Relaxed structures from a DFT study of Ti on Ga's site in Ga2O3 (C2/m)

They can include metastable forms and reference structures, such as a clean host or a free molecule. Learned potentials proposed many of the starting structures, and made any amorphous part.

A periodic cell (Ga67O102Ti, charge +1), relaxed in HSE06:
170
Lattice="-3.3664 -4.563 -11.2802 -1.3865 -12.168 5.6401 -10.8923 6.084 -5.6401" pbc="T T T"
Ga -13.602 1.521 -15.245
O -13.094 -4.553 -13.488
O -13.086 -1.508 -13.487
O -13.094 1.523 -13.485
Ga -10.212 -3.047 -12.942
Ga -10.194 -0.004 -12.88
O -9.22 -4.563 -12.654
O -9.218 -1.525 -12.665
Ga -13.439 -6.069 -12.337
Ga -13.436 -3.032 -12.329
Ga -13.448 0.004 -12.319
O -11.548 -6.088 -11.651
O -5.417 -4.563 -11.643
O -11.551 -3.039 -11.642
O -11.555 0.006 -11.633
O -13.583 -7.63 -10.902
O -7.473 -6.088 -10.915
O -13.598 -4.567 -10.918
O -7.469 -3.04 -10.92
O -13.602 -1.516 -10.916
Ga -11.701 -7.561 -10.267
Ti -11.71 -10.646 -10.171
Ga -5.586 -6.087 -10.232
Ga -11.716 -4.549 -10.23
Ga -5.583 -3.042 -10.234
Ga -11.717 -1.518 -10.222
Ga -11.719 1.525 -10.213
O -9.808 -7.614 -9.903
O -3.666 -6.09 -9.913
O -9.804 -4.563 -9.912
O -9.799 -1.518 -9.918
O -9.797 1.522 -9.914
Ga -8.781 -9.11 -9.617
Ga -8.816 -6.081 -9.619
Ga -8.814 -3.041 -9.623
Ga -8.807 0 -9.621
O -12.01 -12.12 -9.066
O -12.01 -9.174 -9.064
O -5.916 -7.609 -9.074
O -12.048 -6.086 -9.077
O -5.91 -4.564 -9.076
O -12.053 -3.038 -9.069
O -5.912 -1.52 -9.078
O -12.05 0.004 -9.066
O -12.05 3.048 -9.066
O -8.36 -12.163 -7.846
O -8.361 -9.129 -7.844
O -8.358 -6.087 -7.845
O -8.353 -3.045 -7.849
O -8.348 -0.003 -7.848
Ga -5.451 -13.685 -7.299
Ga -5.441 -10.644 -7.3
Ga -5.451 -7.604 -7.3
Ga -11.598 -6.076 -7.297
Ga -5.458 -4.563 -7.299
Ga -11.59 -3.037 -7.294
Ga -5.453 -1.523 -7.303
Ga -11.584 0.004 -7.293
Ga -11.593 3.046 -7.291
Ga -11.58 -9.12 -7.239
O -4.456 -12.168 -7.007
O -10.596 -10.646 -7.017
O -4.455 -9.121 -7.013
O -10.605 -7.599 -7.019
O -4.464 -6.082 -7.014
O -10.606 -4.561 -7.009
O -4.465 -3.044 -7.014
O -10.599 -1.518 -7.008
O -10.597 1.528 -7.006
O -10.604 4.568 -6.999
Ga -8.685 -13.692 -6.685
Ga -8.675 -10.647 -6.675
Ga -8.685 -7.601 -6.681
Ga -8.692 -4.563 -6.688
Ga -2.556 -3.041 -6.678
Ga -8.686 -1.526 -6.691
Ga -8.687 1.51 -6.695
O -6.799 -13.686 -6.007
O -6.791 -10.647 -6.007
O -12.941 -9.127 -5.991
O -6.797 -7.608 -6.005
O -12.937 -6.084 -5.998
O -6.801 -4.567 -6.003
O -6.798 -1.521 -6.007
O -6.792 1.525 -6.015
O -8.852 -12.167 -5.282
O -8.851 -9.127 -5.279
O -8.853 -6.088 -5.273
O -2.712 -4.561 -5.273
O -8.849 -3.043 -5.278
O -2.711 -1.521 -5.275
O -8.844 0.009 -5.28
O -8.829 3.068 -5.263
Ga -6.954 -12.171 -4.596
Ga -6.954 -9.127 -4.596
Ga -13.102 -7.597 -4.581
Ga -6.96 -6.086 -4.597
Ga -6.961 -3.047 -4.598
Ga -6.96 -0.013 -4.596
Ga -6.945 2.999 -4.631
O -5.051 -15.204 -4.274
O -5.038 -12.171 -4.273
O -5.042 -9.128 -4.269
O -11.182 -7.606 -4.265
O -5.048 -6.086 -4.267
O -11.182 -4.561 -4.258
O -5.049 -3.043 -4.269
O -11.177 -1.517 -4.265
O -5.049 0.001 -4.274
O -11.176 1.525 -4.272
Ga -4.056 -13.689 -3.976
Ga -4.053 -10.648 -3.981
Ga -10.192 -9.127 -3.978
Ga -4.056 -7.605 -3.981
Ga -10.196 -6.083 -3.975
Ga -4.062 -4.563 -3.981
Ga -10.191 -3.04 -3.982
Ga -4.061 -1.521 -3.982
Ga -10.189 0.004 -3.983
Ga -10.194 3.044 -3.977
O -7.294 -10.649 -3.442
O -7.3 -7.607 -3.435
O -7.303 -4.567 -3.434
O -7.301 -1.525 -3.438
O -7.294 1.524 -3.442
O -3.582 -13.698 -2.205
O -3.596 -10.651 -2.205
O -9.732 -9.128 -2.201
O -3.6 -7.607 -2.205
O -9.748 -6.083 -2.187
O -3.604 -4.562 -2.205
O -9.732 -3.037 -2.202
O -3.606 -1.52 -2.206
O -3.603 1.524 -2.208
Ga -6.827 -10.652 -1.671
Ga -6.826 -7.607 -1.669
Ga -6.829 -4.568 -1.669
Ga -6.833 -1.522 -1.669
O -5.845 -12.174 -1.375
O -5.851 -9.128 -1.363
O -5.848 -6.086 -1.355
O -11.99 -4.561 -1.359
O -5.856 -3.045 -1.361
Ga -10.084 -7.616 -1.057
Ga -3.926 -6.085 -1.053
Ga -10.084 -4.548 -1.059
Ga -3.936 -3.04 -1.051
Ga -3.932 -12.172 -1.045
Ga -3.93 -9.13 -1.049
Ga -3.939 0.001 -1.049
O -2.043 -9.123 -0.359
O -8.174 -7.58 -0.354
O -2.041 -6.081 -0.362
O -8.177 -4.589 -0.353
O -2.049 -3.043 -0.362
O -4.099 -10.643 0.366
O -4.094 -7.6 0.363
O -10.223 -6.085 0.408
O -4.097 -4.567 0.363
Ga -2.197 -7.602 1.047
Ga -2.2 -4.563 1.047
Ga -2.206 -10.642 1.051
O -6.438 -9.117 1.374
O -6.439 -6.083 1.369
Ga -5.445 -10.649 1.658
Ga -5.414 -7.619 1.661
O -2.543 -12.162 2.211
O -2.544 -9.12 2.208
O -2.54 -6.082 2.206
Ga -2.091 -12.164 3.986

A periodic cell (Ga67O102Ti, net moment 1 μB), relaxed in HSE06:
170
Lattice="-3.3664 -4.563 -11.2802 -1.3865 -12.168 5.6401 -10.8923 6.084 -5.6401" pbc="T T T"
Ga -13.559 1.52 -15.258
O -13.103 -4.564 -13.486
O -13.107 -1.521 -13.484
O -13.099 1.523 -13.483
Ga -10.207 -3.047 -12.941
Ga -10.21 -0.009 -12.942
O -9.215 -4.565 -12.654
O -9.22 -1.527 -12.65
Ga -13.44 -6.086 -12.328
Ga -13.441 -3.044 -12.327
Ga -13.44 0.001 -12.325
O -11.548 -6.087 -11.647
O -5.408 -4.564 -11.643
O -11.554 -3.042 -11.647
O -11.554 -0.003 -11.644
O -13.6 -7.607 -10.918
O -7.459 -6.083 -10.923
O -13.604 -4.564 -10.918
O -7.464 -3.046 -10.914
O -13.607 -1.521 -10.917
Ga -11.713 -10.653 -10.239
Ga -11.705 -7.606 -10.24
Ga -5.57 -6.084 -10.233
Ga -11.714 -4.559 -10.239
Ga -5.568 -3.043 -10.234
Ga -11.716 -1.519 -10.234
Ga -11.715 1.52 -10.23
O -9.79 -7.606 -9.897
O -3.655 -6.084 -9.909
O -9.804 -4.555 -9.924
O -9.802 -1.519 -9.911
O -9.804 1.517 -9.907
Ga -8.807 -9.139 -9.633
Ga -8.807 -6.071 -9.634
Ga -8.813 -3.039 -9.621
Ga -8.811 -0.001 -9.621
O -12.053 -12.173 -9.077
O -12.052 -9.129 -9.084
O -5.91 -7.605 -9.072
O -12.053 -6.083 -9.085
O -5.901 -4.562 -9.076
O -12.055 -3.039 -9.078
O -5.905 -1.524 -9.075
O -12.056 0.001 -9.075
O -12.043 3.046 -9.074
O -8.347 -9.188 -7.867
O -8.347 -6.023 -7.868
O -8.356 -12.189 -7.844
O -8.356 -3.023 -7.846
O -8.353 0.006 -7.846
Ga -5.451 -13.69 -7.299
Ga -5.452 -10.651 -7.3
Ga -11.62 -9.142 -7.308
Ga -5.435 -7.605 -7.299
Ga -11.62 -6.069 -7.309
Ga -5.452 -4.56 -7.3
Ga -11.598 -3.035 -7.302
Ga -5.452 -1.52 -7.3
Ga -11.595 0.004 -7.3
Ga -11.59 3.044 -7.298
O -4.461 -12.171 -7.012
O -10.616 -10.652 -7.014
O -4.461 -9.131 -7.01
O -10.642 -7.606 -7.02
O -4.46 -6.079 -7.011
O -10.616 -4.559 -7.016
O -4.462 -3.04 -7.011
O -10.608 -1.516 -7.012
O -10.605 1.522 -7.009
O -10.601 4.564 -7.011
Ga -8.69 -13.701 -6.682
Ga -8.692 -10.675 -6.683
Ti -8.706 -7.606 -6.684
Ga -8.693 -4.537 -6.685
Ga -2.553 -3.041 -6.682
Ga -8.692 -1.51 -6.685
Ga -8.69 1.523 -6.684
O -6.794 -13.696 -6.002
O -6.788 -10.661 -5.999
O -12.942 -9.128 -5.998
O -6.778 -7.606 -5.998
O -12.942 -6.081 -5.999
O -6.789 -4.551 -6.001
O -6.796 -1.515 -6.004
O -6.797 1.521 -6.002
O -8.851 -12.185 -5.275
O -8.847 -9.195 -5.261
O -8.847 -6.016 -5.261
O -2.712 -4.562 -5.275
O -8.851 -3.026 -5.277
O -2.708 -1.52 -5.274
O -8.852 0.004 -5.276
O -8.851 3.041 -5.276
Ga -6.953 -12.175 -4.594
Ga -6.957 -9.143 -4.585
Ga -13.092 -7.604 -4.591
Ga -6.958 -6.069 -4.586
Ga -6.956 -3.036 -4.597
Ga -6.958 0.001 -4.594
Ga -6.96 3.039 -4.594
O -5.039 -15.211 -4.268
O -5.038 -12.173 -4.266
O -5.044 -9.13 -4.265
O -11.167 -7.604 -4.28
O -5.045 -6.083 -4.268
O -11.189 -4.557 -4.267
O -5.041 -3.039 -4.269
O -11.185 -1.519 -4.271
O -5.044 0 -4.268
O -11.184 1.522 -4.269
Ga -4.049 -13.692 -3.978
Ga -4.054 -10.65 -3.978
Ga -10.194 -9.136 -3.975
Ga -4.059 -7.606 -3.981
Ga -10.193 -6.072 -3.974
Ga -4.058 -4.562 -3.98
Ga -10.196 -3.039 -3.982
Ga -4.054 -1.519 -3.98
Ga -10.197 0.001 -3.98
Ga -10.194 3.041 -3.98
O -7.286 -10.659 -3.427
O -7.303 -7.606 -3.443
O -7.287 -4.552 -3.43
O -7.295 -1.519 -3.436
O -7.299 1.519 -3.435
O -3.591 -13.689 -2.201
O -3.596 -10.649 -2.201
O -9.739 -9.126 -2.201
O -3.6 -7.606 -2.205
O -9.737 -6.082 -2.201
O -3.597 -4.563 -2.207
O -9.737 -3.042 -2.207
O -3.593 -1.522 -2.206
O -3.597 1.514 -2.204
Ga -6.835 -10.649 -1.653
Ga -6.842 -7.605 -1.665
Ga -6.833 -4.56 -1.656
Ga -6.837 -1.522 -1.663
O -5.848 -12.17 -1.365
O -5.851 -9.124 -1.373
O -5.85 -6.085 -1.377
O -11.988 -4.563 -1.37
O -5.847 -3.04 -1.364
Ga -3.938 -12.169 -1.041
Ga -3.937 -9.125 -1.045
Ga -10.075 -7.604 -1.045
Ga -3.935 -6.085 -1.049
Ga -10.074 -4.561 -1.045
Ga -3.931 -3.042 -1.049
Ga -3.933 -0.004 -1.046
O -2.048 -9.123 -0.363
O -8.185 -7.607 -0.368
O -2.046 -6.083 -0.364
O -8.18 -4.561 -0.364
O -2.042 -3.042 -0.362
O -4.099 -10.645 0.367
O -4.099 -7.604 0.365
O -10.236 -6.086 0.364
O -4.095 -4.564 0.356
Ga -2.209 -10.643 1.05
Ga -2.208 -7.604 1.046
Ga -2.206 -4.564 1.047
O -6.433 -9.13 1.369
O -6.436 -6.093 1.357
Ga -5.444 -10.648 1.663
Ga -5.446 -7.61 1.661
O -2.536 -12.169 2.206
O -2.546 -9.124 2.207
O -2.538 -6.085 2.204
Ga -2.083 -12.167 3.982

A periodic cell (Ga67O102Ti, charge +1), relaxed in DD-r2SCAN (26.5% exact exchange):
170
Lattice="-3.3153 -4.5262 -11.2031 -1.3831 -12.0698 5.6015 -10.7797 6.0349 -5.6015" pbc="T T T"
Ga -13.446 1.508 -15.142
O -12.939 -4.518 -13.396
O -12.931 -1.497 -13.395
O -12.939 1.509 -13.395
Ga -10.097 -3.024 -12.853
Ga -10.079 -0.006 -12.794
O -9.109 -4.528 -12.57
O -9.106 -1.515 -12.579
Ga -13.289 -6.022 -12.251
Ga -13.286 -3.009 -12.244
Ga -13.297 0.003 -12.235
O -11.417 -6.039 -11.566
O -5.344 -4.527 -11.56
O -11.419 -3.015 -11.559
O -11.423 0.005 -11.55
O -13.439 -7.568 -10.831
O -7.386 -6.04 -10.845
O -13.453 -4.531 -10.846
O -7.382 -3.017 -10.849
O -13.457 -1.505 -10.846
Ga -11.575 -7.5 -10.192
Ga -5.517 -6.039 -10.163
Ga -11.589 -4.513 -10.16
Ga -5.515 -3.018 -10.164
Ga -11.59 -1.506 -10.152
Ti -11.581 -10.561 -10.107
Ga -11.592 1.512 -10.145
O -9.699 -7.553 -9.833
O -3.617 -6.043 -9.843
O -9.696 -4.526 -9.841
O -9.691 -1.506 -9.846
O -9.689 1.509 -9.844
Ga -8.673 -9.036 -9.55
Ga -8.711 -6.032 -9.553
Ga -8.709 -3.017 -9.556
Ga -8.702 -0.001 -9.554
O -11.89 -12.031 -9.002
O -11.89 -9.092 -9.001
O -5.853 -7.55 -9.012
O -11.926 -6.036 -9.013
O -5.846 -4.528 -9.014
O -11.931 -3.014 -9.007
O -5.849 -1.508 -9.015
O -11.928 0.003 -9.004
O -11.929 3.023 -9.004
O -8.258 -12.067 -7.791
O -8.259 -9.056 -7.789
O -8.256 -6.038 -7.792
O -8.252 -3.021 -7.795
O -8.247 -0.003 -7.794
Ga -5.382 -10.559 -7.251
Ga -5.391 -7.544 -7.251
Ga -5.394 -1.512 -7.254
Ga -5.393 -13.575 -7.249
Ga -11.462 -9.046 -7.192
Ga -11.48 -6.027 -7.247
Ga -5.398 -4.528 -7.25
Ga -11.472 -3.013 -7.245
Ga -11.466 0.003 -7.244
Ga -11.477 3.02 -7.243
O -4.4 -12.071 -6.962
O -10.482 -10.561 -6.974
O -4.399 -9.049 -6.968
O -10.489 -7.538 -6.972
O -4.406 -6.034 -6.969
O -10.491 -4.524 -6.963
O -4.407 -3.021 -6.97
O -10.484 -1.506 -6.963
O -10.483 1.515 -6.961
O -10.49 4.53 -6.955
Ga -8.59 -13.583 -6.638
Ga -8.58 -10.562 -6.629
Ga -8.59 -7.54 -6.635
Ga -8.596 -4.527 -6.642
Ga -2.518 -3.018 -6.633
Ga -8.59 -1.514 -6.645
Ga -8.591 1.497 -6.647
O -6.722 -13.576 -5.962
O -6.714 -10.562 -5.962
O -6.719 -7.547 -5.96
O -12.802 -6.036 -5.954
O -6.724 -4.53 -5.959
O -6.72 -1.51 -5.962
O -6.715 1.511 -5.968
O -12.806 -9.054 -5.947
O -8.762 -12.069 -5.249
O -8.761 -9.054 -5.246
O -8.763 -6.039 -5.241
O -2.679 -4.525 -5.242
O -8.759 -3.019 -5.246
O -2.679 -1.51 -5.243
O -8.754 0.007 -5.247
O -8.739 3.041 -5.231
Ga -6.883 -12.073 -4.565
Ga -6.882 -9.054 -4.566
Ga -12.972 -7.537 -4.551
Ga -6.888 -6.038 -4.567
Ga -6.889 -3.023 -4.567
Ga -6.887 -0.014 -4.565
Ga -6.873 2.973 -4.594
O -4.999 -15.082 -4.243
O -4.986 -12.072 -4.241
O -4.989 -9.055 -4.237
O -11.071 -7.546 -4.233
O -4.995 -6.037 -4.235
O -11.071 -4.525 -4.226
O -4.996 -3.019 -4.238
O -11.066 -1.506 -4.234
O -4.995 0 -4.242
O -11.066 1.511 -4.24
Ga -4.003 -10.563 -3.953
Ga -4.006 -7.545 -3.954
Ga -4.011 -4.527 -3.954
Ga -10.083 -3.016 -3.954
Ga -4.01 -1.51 -3.955
Ga -10.08 0.002 -3.955
Ga -10.086 3.018 -3.95
Ga -4.007 -13.579 -3.949
Ga -10.084 -9.054 -3.95
Ga -10.088 -6.035 -3.948
O -7.228 -10.563 -3.417
O -7.234 -7.546 -3.412
O -7.236 -4.531 -3.411
O -7.234 -1.514 -3.414
O -7.227 1.509 -3.416
O -3.536 -13.588 -2.191
O -3.55 -10.566 -2.19
O -9.628 -9.055 -2.186
O -3.555 -7.547 -2.191
O -9.644 -6.035 -2.173
O -3.558 -4.526 -2.191
O -9.628 -3.014 -2.187
O -3.559 -1.509 -2.192
O -3.557 1.51 -2.193
Ga -6.765 -10.568 -1.659
Ga -6.763 -7.547 -1.659
Ga -6.766 -4.531 -1.659
Ga -6.771 -1.511 -1.657
O -5.785 -12.077 -1.368
O -5.791 -9.056 -1.356
O -11.874 -4.525 -1.353
O -5.796 -3.022 -1.354
O -5.789 -6.038 -1.349
Ga -9.987 -7.556 -1.051
Ga -9.987 -4.512 -1.053
Ga -3.891 -12.074 -1.038
Ga -3.889 -9.058 -1.042
Ga -3.885 -6.037 -1.046
Ga -3.895 -3.017 -1.043
Ga -3.898 0 -1.041
O -2.02 -9.05 -0.354
O -2.018 -6.033 -0.356
O -2.027 -3.019 -0.356
O -8.094 -7.521 -0.35
O -8.096 -4.551 -0.349
O -4.063 -10.558 0.359
O -4.057 -7.54 0.356
O -10.135 -6.036 0.398
O -4.06 -4.531 0.356
Ga -2.189 -10.557 1.042
Ga -2.179 -7.542 1.039
Ga -2.182 -4.528 1.038
O -6.38 -9.044 1.367
O -6.375 -6.035 1.363
Ga -5.391 -10.564 1.647
Ga -5.356 -7.56 1.651
O -2.531 -12.065 2.195
O -2.532 -9.047 2.192
O -2.529 -6.035 2.191
Ga -2.084 -12.067 3.957

A periodic cell (Ga67O102Ti, net moment 1 μB), relaxed in DD-r2SCAN (26.5% exact exchange):
170
Lattice="-3.3153 -4.5262 -11.2031 -1.3831 -12.0698 5.6015 -10.7797 6.0349 -5.6015" pbc="T T T"
Ga -13.4 1.508 -15.153
O -12.948 -4.527 -13.394
O -12.953 -1.508 -13.393
O -12.943 1.511 -13.391
Ga -10.093 -3.023 -12.852
Ga -10.095 -0.009 -12.853
O -9.103 -4.529 -12.57
O -9.109 -1.515 -12.566
Ga -13.291 -6.036 -12.243
Ga -13.291 -3.019 -12.243
Ga -13.29 0.001 -12.241
O -11.416 -6.037 -11.564
O -5.334 -4.527 -11.56
O -11.422 -3.017 -11.564
O -11.422 -0.003 -11.56
O -7.372 -6.034 -10.852
O -13.455 -7.545 -10.847
O -13.459 -4.527 -10.847
O -7.377 -3.022 -10.843
O -13.462 -1.509 -10.846
Ga -11.587 -10.567 -10.169
Ga -11.579 -7.544 -10.17
Ga -5.502 -6.034 -10.163
Ga -11.588 -4.521 -10.17
Ga -5.499 -3.019 -10.165
Ga -11.59 -1.507 -10.165
Ga -11.589 1.508 -10.161
O -9.697 -4.517 -9.854
O -9.682 -7.544 -9.824
O -3.606 -6.035 -9.838
O -9.695 -1.507 -9.841
O -9.697 1.504 -9.836
Ga -8.703 -9.067 -9.568
Ga -8.703 -6.021 -9.57
Ga -8.708 -3.014 -9.555
Ga -8.706 -0.001 -9.555
O -11.932 -12.074 -9.014
O -11.932 -9.055 -9.023
O -5.846 -7.543 -9.009
O -11.933 -6.032 -9.024
O -5.836 -4.525 -9.015
O -11.934 -3.014 -9.015
O -5.842 -1.512 -9.012
O -11.935 0.001 -9.012
O -11.922 3.021 -9.011
O -8.256 -12.092 -7.791
O -8.24 -9.123 -7.818
O -8.241 -5.965 -7.819
O -8.255 -2.996 -7.793
O -8.252 0.007 -7.793
Ga -5.393 -10.565 -7.25
Ga -11.506 -9.07 -7.26
Ga -5.374 -7.543 -7.25
Ga -11.506 -6.018 -7.26
Ga -5.394 -4.523 -7.251
Ga -11.48 -3.01 -7.253
Ga -11.478 0.004 -7.251
Ga -5.392 -13.579 -7.249
Ga -5.393 -1.508 -7.25
Ga -11.473 3.019 -7.248
O -4.405 -12.072 -6.966
O -10.501 -10.566 -6.969
O -4.405 -9.058 -6.965
O -10.536 -7.544 -6.977
O -4.403 -6.029 -6.965
O -10.502 -4.522 -6.971
O -4.406 -3.015 -6.965
O -10.493 -1.503 -6.967
O -10.49 1.51 -6.964
O -10.487 4.527 -6.966
Ga -8.595 -13.592 -6.635
Ga -8.597 -10.59 -6.637
Ti -8.611 -7.544 -6.639
Ga -8.597 -4.498 -6.639
Ga -2.516 -3.016 -6.635
Ga -8.596 -1.496 -6.639
Ga -8.595 1.511 -6.638
O -6.717 -13.585 -5.957
O -6.711 -10.576 -5.953
O -12.808 -9.055 -5.953
O -12.808 -6.031 -5.953
O -6.712 -4.513 -5.955
O -6.719 -1.502 -5.959
O -6.72 1.509 -5.957
O -6.696 -7.544 -5.95
O -8.76 -12.087 -5.242
O -8.756 -9.125 -5.225
O -8.757 -5.963 -5.226
O -2.68 -4.525 -5.242
O -8.761 -3.001 -5.245
O -2.676 -1.507 -5.241
O -8.762 0.004 -5.244
O -8.76 3.017 -5.243
Ga -6.881 -12.077 -4.562
Ga -6.884 -9.069 -4.552
Ga -12.962 -7.542 -4.56
Ga -6.886 -6.02 -4.553
Ga -6.884 -3.011 -4.566
Ga -6.886 0.001 -4.563
Ga -6.888 3.015 -4.563
O -4.985 -15.088 -4.236
O -4.984 -12.075 -4.234
O -4.99 -9.057 -4.232
O -11.056 -7.543 -4.248
O -4.992 -6.033 -4.234
O -11.079 -4.519 -4.235
O -4.989 -3.013 -4.236
O -11.074 -1.507 -4.239
O -4.991 0 -4.236
O -11.073 1.51 -4.237
Ga -4.009 -7.544 -3.953
Ga -4.008 -4.524 -3.952
Ga -10.088 -3.014 -3.954
Ga -4.004 -1.506 -3.952
Ga -10.089 0.001 -3.952
Ga -10.086 3.017 -3.952
Ga -3.998 -13.581 -3.95
Ga -4.003 -10.565 -3.95
Ga -10.087 -9.063 -3.946
Ga -10.087 -6.023 -3.945
O -7.218 -10.574 -3.402
O -7.236 -7.544 -3.418
O -7.219 -4.514 -3.405
O -7.228 -1.507 -3.412
O -7.232 1.507 -3.411
O -3.544 -13.579 -2.186
O -3.55 -10.563 -2.186
O -9.635 -9.052 -2.186
O -3.553 -7.544 -2.19
O -9.633 -6.033 -2.185
O -3.55 -4.526 -2.192
O -9.633 -3.018 -2.192
O -3.546 -1.51 -2.192
O -3.55 1.502 -2.189
Ga -6.779 -7.543 -1.653
Ga -6.774 -1.51 -1.652
Ga -6.772 -10.563 -1.641
Ga -6.77 -4.523 -1.645
O -5.788 -12.072 -1.358
O -5.792 -9.05 -1.365
O -5.79 -6.036 -1.37
O -11.87 -4.526 -1.363
O -5.787 -3.015 -1.356
Ga -3.898 -12.071 -1.033
Ga -3.896 -9.051 -1.037
Ga -9.977 -7.543 -1.037
Ga -3.894 -6.036 -1.041
Ga -9.975 -4.523 -1.037
Ga -3.89 -3.018 -1.041
Ga -3.892 -0.004 -1.039
O -2.025 -9.049 -0.357
O -8.105 -7.546 -0.361
O -2.023 -6.034 -0.358
O -8.1 -4.524 -0.358
O -2.02 -3.017 -0.355
O -4.059 -4.527 0.35
O -4.064 -10.559 0.361
O -4.064 -7.542 0.359
O -10.143 -6.037 0.358
Ga -2.192 -10.557 1.042
Ga -2.19 -7.543 1.038
Ga -2.189 -4.527 1.04
O -6.381 -6.045 1.349
O -6.377 -9.056 1.362
Ga -5.392 -7.548 1.65
Ga -5.391 -10.561 1.652
O -2.524 -12.071 2.191
O -2.534 -9.05 2.192
O -2.525 -6.036 2.189
Ga -2.075 -12.069 3.955

A periodic cell (Ga67O102Ti, charge +1), relaxed in r2SCAN:
170
Lattice="-3.3555 -4.5596 -11.2827 -1.3864 -12.1589 5.6413 -10.8701 6.0794 -5.6413" pbc="T T T"
Ga -13.569 1.519 -15.248
O -13.047 -4.551 -13.491
O -13.039 -1.508 -13.49
O -13.047 1.52 -13.49
Ga -10.192 -3.047 -12.948
Ga -10.173 -0.007 -12.882
O -9.195 -4.561 -12.662
O -9.192 -1.526 -12.671
Ga -13.408 -6.067 -12.34
Ga -13.405 -3.032 -12.332
Ga -13.416 0.003 -12.324
O -11.519 -6.082 -11.648
O -5.399 -4.561 -11.64
O -11.521 -3.036 -11.639
O -11.526 0.005 -11.629
O -13.557 -7.623 -10.91
O -7.458 -6.084 -10.925
O -13.572 -4.563 -10.926
O -7.454 -3.039 -10.928
O -13.575 -1.516 -10.925
Ga -11.676 -7.556 -10.268
Ti -11.684 -10.639 -10.166
Ga -5.573 -6.084 -10.235
Ga -11.69 -4.546 -10.232
Ga -5.57 -3.04 -10.236
Ga -11.692 -1.518 -10.223
Ga -11.695 1.523 -10.214
O -9.786 -7.609 -9.901
O -3.658 -6.088 -9.911
O -9.783 -4.559 -9.91
O -9.779 -1.517 -9.915
O -9.776 1.52 -9.913
Ga -8.751 -9.103 -9.616
Ga -8.791 -6.077 -9.619
Ga -8.789 -3.039 -9.622
Ga -8.782 -0.001 -9.619
O -12 -12.123 -9.063
O -12 -9.156 -9.061
O -5.92 -7.605 -9.077
O -12.038 -6.081 -9.08
O -5.912 -4.562 -9.079
O -12.044 -3.036 -9.072
O -5.915 -1.52 -9.081
O -12.042 0.003 -9.068
O -12.042 3.045 -9.068
O -8.317 -3.043 -7.85
O -8.323 -12.155 -7.846
O -8.325 -9.123 -7.844
O -8.321 -6.083 -7.847
O -8.312 -0.003 -7.849
Ga -5.443 -13.676 -7.304
Ga -5.433 -10.637 -7.305
Ga -5.443 -7.6 -7.305
Ga -11.579 -6.072 -7.302
Ga -5.45 -4.561 -7.304
Ga -11.57 -3.036 -7.299
Ga -5.445 -1.523 -7.308
Ga -11.565 0.003 -7.297
Ga -11.574 3.043 -7.296
Ga -11.559 -9.112 -7.239
O -4.443 -12.16 -7.013
O -10.572 -10.639 -7.027
O -4.442 -9.115 -7.02
O -10.579 -7.593 -7.024
O -4.45 -6.078 -7.021
O -10.581 -4.558 -7.015
O -4.451 -3.043 -7.022
O -10.575 -1.518 -7.015
O -10.573 1.526 -7.013
O -10.579 4.564 -7.006
Ga -8.664 -13.683 -6.687
Ga -8.655 -10.64 -6.677
Ga -8.664 -7.596 -6.683
Ga -8.671 -4.56 -6.69
Ga -2.547 -3.041 -6.682
Ga -8.665 -1.525 -6.693
Ga -8.666 1.509 -6.696
O -6.781 -13.677 -6.002
O -6.773 -10.64 -6.002
O -12.913 -9.121 -5.986
O -6.779 -7.603 -6
O -12.908 -6.08 -5.994
O -6.783 -4.564 -5.999
O -6.779 -1.522 -6.002
O -6.773 1.52 -6.01
O -8.837 -12.158 -5.289
O -8.836 -9.121 -5.286
O -8.838 -6.083 -5.281
O -2.708 -4.559 -5.282
O -8.834 -3.041 -5.286
O -2.707 -1.521 -5.283
O -8.829 0.007 -5.287
O -8.814 3.063 -5.27
Ga -6.941 -12.162 -4.596
Ga -6.941 -9.121 -4.597
Ga -13.078 -7.593 -4.581
Ga -6.947 -6.082 -4.597
Ga -6.948 -3.045 -4.599
Ga -6.946 -0.014 -4.597
Ga -6.93 2.996 -4.629
O -5.043 -15.193 -4.271
O -5.03 -12.162 -4.269
O -5.033 -9.122 -4.265
O -11.162 -7.601 -4.262
O -5.039 -6.082 -4.263
O -11.162 -4.559 -4.255
O -5.04 -3.041 -4.266
O -11.156 -1.518 -4.262
O -5.039 0 -4.27
O -11.156 1.522 -4.268
Ga -4.043 -13.679 -3.974
Ga -4.038 -10.641 -3.979
Ga -10.167 -9.121 -3.975
Ga -4.043 -7.601 -3.98
Ga -10.171 -6.08 -3.974
Ga -4.048 -4.561 -3.98
Ga -10.166 -3.039 -3.98
Ga -4.046 -1.521 -3.981
Ga -10.163 0.002 -3.981
Ga -10.169 3.04 -3.975
O -7.297 -10.641 -3.442
O -7.303 -7.602 -3.436
O -7.305 -4.565 -3.436
O -7.303 -1.525 -3.439
O -7.295 1.521 -3.443
O -3.557 -13.689 -2.206
O -3.57 -10.644 -2.206
O -9.697 -9.122 -2.201
O -3.576 -7.603 -2.206
O -9.71 -6.08 -2.189
O -3.579 -4.56 -2.207
O -9.696 -3.036 -2.202
O -3.581 -1.52 -2.207
O -3.578 1.521 -2.208
Ga -6.818 -10.646 -1.674
Ga -6.819 -7.603 -1.672
Ga -6.822 -4.565 -1.672
Ga -6.824 -1.522 -1.672
O -5.831 -12.166 -1.38
O -5.837 -9.122 -1.368
O -5.836 -6.083 -1.359
O -11.966 -4.558 -1.365
O -5.842 -3.044 -1.366
Ga -3.921 -9.125 -1.051
Ga -10.063 -7.609 -1.057
Ga -3.917 -6.081 -1.056
Ga -10.064 -4.547 -1.059
Ga -3.926 -3.039 -1.053
Ga -3.93 0 -1.05
Ga -3.923 -12.164 -1.046
O -2.036 -9.117 -0.354
O -8.157 -7.58 -0.35
O -2.034 -6.078 -0.356
O -2.042 -3.042 -0.356
O -8.159 -4.582 -0.35
O -4.094 -10.636 0.359
O -4.088 -7.596 0.355
O -10.214 -6.081 0.396
O -4.091 -4.565 0.355
Ga -2.194 -7.598 1.047
Ga -2.197 -4.561 1.047
Ga -2.204 -10.635 1.051
O -6.427 -9.111 1.379
O -6.422 -6.08 1.376
Ga -5.43 -10.642 1.661
Ga -5.394 -7.616 1.664
O -2.557 -12.154 2.211
O -2.558 -9.114 2.207
O -2.555 -6.079 2.206
Ga -2.094 -12.156 3.984
